Relaxed structures from a DFT study of one Ar atom on free-standing monolayer h-BN with a six-atom hole (one ring) whose 6 rim atoms each carry one H

They can include metastable forms, forms that only their symmetry keeps from distorting, and reference structures, such as a clean host or a free molecule. Many lattices were held, and may come from another functional. Learned potentials proposed many of the starting structures, and made any amorphous part.

A sheet (33 B, 6 H and 33 N atoms), relaxed in r2SCAN+rVV10:
72
Lattice="14.9898 0 0 -7.4949 12.9816 0 0 0 14" pbc="T T F"
N 3.75 0.728 7.006
N 6.248 0.723 7.002
N 8.742 0.723 7.001
N 11.24 0.728 6.997
H 1.49 0.86 7.008
H 13.5 0.86 6.996
B 5.003 1.446 7.004
B 7.495 1.443 7.002
B 9.987 1.446 6.999
B 2.526 1.458 7.006
B 12.464 1.458 6.997
H 0 1.939 7.004
N 0 2.945 7.004
N 2.505 2.884 7.005
N 5 2.887 7.004
N 7.495 2.886 7.002
N 9.99 2.887 7
N 12.484 2.884 6.999
B -1.25 3.614 7.001
B 1.25 3.614 7.004
B 3.754 3.61 7.004
B 6.248 3.607 7.003
B 8.742 3.607 7.001
B 11.236 3.61 6.999
N 3.75 5.05 7.004
N 6.247 5.048 7.002
N 8.743 5.048 7
N 11.24 5.05 6.999
N -1.253 5.055 7
N 1.253 5.055 7.003
B -2.499 5.772 6.999
B 0 5.772 7.002
B 2.499 5.772 7.004
B 4.998 5.769 7.003
B 7.495 5.767 7.001
B 9.992 5.769 6.999
N -2.498 7.212 6.999
N 0 7.214 7.001
N 2.498 7.212 7.003
N 4.997 7.209 7.002
N 7.495 7.208 7
N 9.993 7.209 6.998
B -3.746 7.931 6.998
B -1.249 7.934 7
B 1.249 7.934 7.002
B 3.746 7.931 7.002
B 6.245 7.926 7
B 8.745 7.926 6.999
N -3.743 9.369 6.999
N -1.248 9.375 7
N 1.248 9.375 7.001
N 3.743 9.369 6.999
N 6.25 9.37 6.998
N 8.74 9.37 6.999
B -4.99 10.092 7.001
B -2.496 10.095 7.001
B 0 10.096 7.001
B 2.496 10.095 7
B 4.99 10.092 6.997
B 7.495 10.064 6.998
H 7.495 11.261 6.997
N -4.944 11.509 7.005
N -2.49 11.539 7.002
N 0 11.539 7.001
N 2.49 11.539 6.999
N 4.944 11.509 6.994
H -5.816 12.012 7.007
H 5.816 12.012 6.992
B -3.74 12.257 7.005
B -1.246 12.26 7.002
B 1.246 12.26 7
B 3.74 12.257 6.996

A sheet (1 Ar, 33 B, 6 H and 33 N atoms), relaxed in r2SCAN+rVV10:
73
Lattice="14.9898 0 0 -7.4949 12.9816 0 0 0 14" pbc="T T F"
N 3.74 0.709 5.348
H 1.48 0.843 5.301
B 2.516 1.441 5.331
N 6.237 0.704 5.403
B 4.993 1.427 5.369
B 7.484 1.425 5.43
H -0.012 1.921 5.39
N -0.011 2.927 5.401
N 2.495 2.866 5.352
N 4.989 2.868 5.364
N 7.484 2.867 5.429
B -1.261 3.595 5.44
B 1.239 3.595 5.385
B 3.743 3.592 5.37
B 6.237 3.589 5.405
N -1.264 5.037 5.446
N 1.241 5.037 5.409
N 3.739 5.031 5.403
N 6.235 5.029 5.427
B 7.484 5.748 5.449
B -0.011 5.754 5.434
B 2.488 5.754 5.418
B 4.986 5.75 5.427
N -0.011 7.195 5.447
N 2.487 7.193 5.445
N -3.754 9.35 5.434
N -1.259 9.356 5.445
N 8.728 9.351 5.448
B -5.002 10.074 5.419
B -2.507 10.077 5.427
N -4.955 11.49 5.373
N -2.502 11.52 5.403
N -0.012 11.52 5.446
H -5.826 11.993 5.358
B -3.751 12.239 5.372
B -1.258 12.242 5.417
N 8.73 0.704 5.46
N 11.228 0.709 5.497
H 13.488 0.842 5.506
B 9.975 1.427 5.476
B 12.452 1.44 5.491
N 9.979 2.868 5.47
N 12.473 2.865 5.468
B 8.73 3.589 5.453
B 11.225 3.592 5.469
N 8.732 5.029 5.457
N 11.229 5.031 5.466
B -2.511 5.754 5.459
B 9.981 5.751 5.462
N -2.509 7.194 5.457
N 4.985 7.19 5.455
N 7.484 7.19 5.461
N 9.982 7.191 5.459
B -3.757 7.912 5.452
B -1.26 7.915 5.451
B 1.237 7.915 5.452
B 3.734 7.912 5.461
B 6.234 7.907 5.468
B 8.733 7.907 5.458
N 1.236 9.356 5.464
N 3.732 9.35 5.484
N 6.239 9.351 5.486
B 7.484 10.046 5.472
B -0.011 10.077 5.452
B 2.484 10.077 5.48
B 4.979 10.073 5.5
H 7.484 11.242 5.479
N 2.479 11.52 5.486
N 4.932 11.49 5.523
H 5.803 11.993 5.534
B 1.235 12.241 5.464
B 3.729 12.239 5.504
Ar 4.037 2.451 8.699

A sheet (1 Ar, 33 B, 6 H and 33 N atoms), relaxed in r2SCAN+rVV10:
73
Lattice="14.9898 0 0 -7.4949 12.9816 0 0 0 14" pbc="T T F"
H 13.491 0.864 5.64
H 7.493 11.252 5.609
N 11.232 0.726 5.743
B 12.456 1.458 5.725
N 6.244 9.367 5.732
B 4.984 10.09 5.725
B 7.49 10.06 5.707
N 4.937 11.507 5.687
H 5.808 12.01 5.659
B 3.734 12.255 5.73
N 8.735 0.72 5.821
H 1.483 0.858 5.845
B 9.98 1.444 5.798
N 9.983 2.884 5.824
N 12.477 2.882 5.798
B -1.257 3.612 5.838
B 8.735 3.605 5.848
B 11.229 3.608 5.824
N 11.233 5.048 5.846
N -1.259 5.054 5.847
B -2.506 5.77 5.846
B 4.991 5.767 5.85
B 7.488 5.765 5.846
B 9.985 5.767 5.849
N -2.505 7.21 5.849
N 2.491 7.21 5.838
N 4.99 7.207 5.818
N 7.488 7.206 5.819
N 9.987 7.207 5.845
B -3.752 7.929 5.845
B 1.242 7.932 5.838
B 3.739 7.929 5.809
B 6.239 7.924 5.792
B 8.738 7.923 5.819
N -3.75 9.367 5.845
N 1.241 9.373 5.824
N 3.737 9.367 5.771
N 8.734 9.367 5.787
B -4.997 10.09 5.83
B -0.006 10.094 5.839
B 2.49 10.094 5.788
N -0.006 11.537 5.838
N 2.484 11.537 5.774
B 1.24 12.258 5.812
N 3.743 0.726 5.878
N 6.242 0.72 5.867
B 4.997 1.444 5.878
B 7.488 1.441 5.852
B 2.519 1.456 5.869
H -0.008 1.937 5.877
N -0.008 2.943 5.875
N 2.498 2.882 5.88
N 4.993 2.885 5.88
N 7.488 2.884 5.86
B 1.243 3.611 5.875
B 3.747 3.608 5.878
B 6.241 3.605 5.869
N 3.743 5.048 5.866
N 6.24 5.046 5.859
N 8.736 5.046 5.853
N 1.246 5.053 5.864
B -0.007 5.77 5.855
B 2.493 5.77 5.857
N -0.006 7.212 5.851
B -1.255 7.932 5.851
N -1.254 9.373 5.853
B -2.503 10.093 5.855
N -4.952 11.506 5.864
N -2.498 11.537 5.864
H -5.824 12.009 5.861
B -3.748 12.255 5.871
B -1.253 12.258 5.858
Ar 7.309 12.797 8.391

A sheet (1 Ar, 33 B, 6 H and 33 N atoms), relaxed in r2SCAN+rVV10:
73
Lattice="14.9898 0 0 -7.4949 12.9816 0 0 0 14" pbc="T T F"
Ar 0.281 0.138 5.578
N 4.947 11.51 8.049
H 5.818 12.013 8.043
N 6.25 0.723 8.14
N 8.744 0.723 8.089
N 11.241 0.728 8.084
B 7.497 1.444 8.109
B 9.988 1.446 8.084
B 12.465 1.459 8.12
N 7.497 2.886 8.103
N 9.992 2.887 8.086
N 12.487 2.885 8.119
B -1.247 3.614 8.144
B 6.25 3.608 8.122
B 8.744 3.608 8.089
B 11.239 3.611 8.095
N 6.249 5.049 8.104
N 8.746 5.049 8.086
N -1.25 5.056 8.122
N 3.752 5.051 8.139
N 11.242 5.05 8.091
B -2.497 5.773 8.102
B 0.002 5.773 8.129
B 2.502 5.773 8.137
B 5 5.77 8.111
B 7.497 5.768 8.092
B 9.995 5.77 8.088
N -2.496 7.213 8.1
N 0.002 7.214 8.109
N 2.5 7.213 8.109
N 4.999 7.21 8.094
N 7.497 7.209 8.093
N 9.996 7.21 8.097
B -3.744 7.932 8.109
B -1.246 7.934 8.106
B 1.251 7.934 8.104
B 3.748 7.932 8.095
B 6.247 7.926 8.093
B 8.747 7.927 8.108
N -3.741 9.37 8.135
N -1.246 9.376 8.112
N 1.25 9.375 8.093
N 3.745 9.37 8.083
N 6.252 9.37 8.098
N 8.742 9.37 8.142
B -2.494 10.096 8.137
B 0.002 10.097 8.105
B 2.498 10.096 8.083
B 4.993 10.093 8.076
B 7.496 10.064 8.146
N 0.002 11.54 8.109
N 2.493 11.539 8.079
B -1.244 12.261 8.139
B 1.248 12.261 8.092
B 3.743 12.258 8.07
N 3.754 0.729 8.237
H 13.5 0.861 8.158
B 5.006 1.447 8.178
H 0.003 1.94 8.212
N 0.003 2.946 8.191
N 2.509 2.886 8.233
N 5.002 2.888 8.162
B 1.253 3.615 8.2
B 3.756 3.611 8.176
N 1.255 5.056 8.157
B -4.988 10.093 8.164
H 7.495 11.259 8.196
N -4.942 11.51 8.21
N -2.488 11.54 8.164
H -5.813 12.013 8.235
B -3.738 12.258 8.21
B 2.532 1.461 8.301
H 1.501 0.866 8.422

A sheet (33 B, 6 H and 33 N atoms), relaxed in r2SCAN+rVV10:
72
Lattice="14.9898 0 0 -7.4949 12.9816 0 0 0 14" pbc="T T F"
N 8.742 0.723 6.945
N 11.24 0.728 6.921
H 13.5 0.861 6.935
B 9.987 1.446 6.936
B 12.463 1.459 6.939
N 9.99 2.887 6.943
B 8.742 3.607 6.949
N 8.743 5.048 6.948
B 7.495 5.767 6.949
N 4.997 7.209 6.944
N 7.495 7.208 6.943
B 3.746 7.931 6.943
B 6.245 7.926 6.936
N 1.248 9.375 6.949
N 3.743 9.369 6.925
N 6.25 9.37 6.924
B 2.496 10.095 6.931
B 4.99 10.092 6.91
B 7.495 10.064 6.948
H 7.495 11.261 6.948
N 2.49 11.539 6.924
N 4.944 11.509 6.886
H 5.815 12.012 6.876
B 1.246 12.26 6.944
B 3.74 12.257 6.908
N 6.248 0.723 6.992
B 5.004 1.446 7.019
B 7.495 1.444 6.966
H 0 1.94 7.047
N 0 2.946 7.034
N 2.506 2.885 7.05
N 5 2.887 7.007
N 7.495 2.886 6.962
N 12.485 2.884 6.963
B -1.25 3.614 6.993
B 1.25 3.614 7.033
B 3.754 3.611 7.016
B 6.248 3.607 6.976
B 11.236 3.61 6.953
N 3.75 5.05 6.99
N 6.247 5.048 6.96
N 11.24 5.05 6.956
N -1.253 5.056 6.981
N 1.253 5.056 7.005
B -2.499 5.772 6.966
B 0 5.772 6.987
B 2.5 5.772 6.987
B 4.998 5.769 6.964
B 9.992 5.769 6.952
N -2.498 7.212 6.968
N 0 7.214 6.972
N 2.498 7.212 6.962
N 9.993 7.209 6.959
B -3.746 7.931 6.971
B -1.248 7.934 6.971
B 1.249 7.934 6.961
B 8.745 7.926 6.957
N -3.743 9.369 6.989
N -1.248 9.375 6.975
N 8.74 9.37 6.972
B -4.99 10.092 7.003
B -2.496 10.095 6.993
B 0 10.096 6.963
N -4.943 11.508 7.045
N -2.49 11.539 7.011
N 0 11.539 6.963
B -3.74 12.257 7.041
B -1.246 12.26 6.99
N 3.751 0.728 7.054
H 1.492 0.861 7.124
B 2.528 1.459 7.079
H -5.815 12.011 7.059
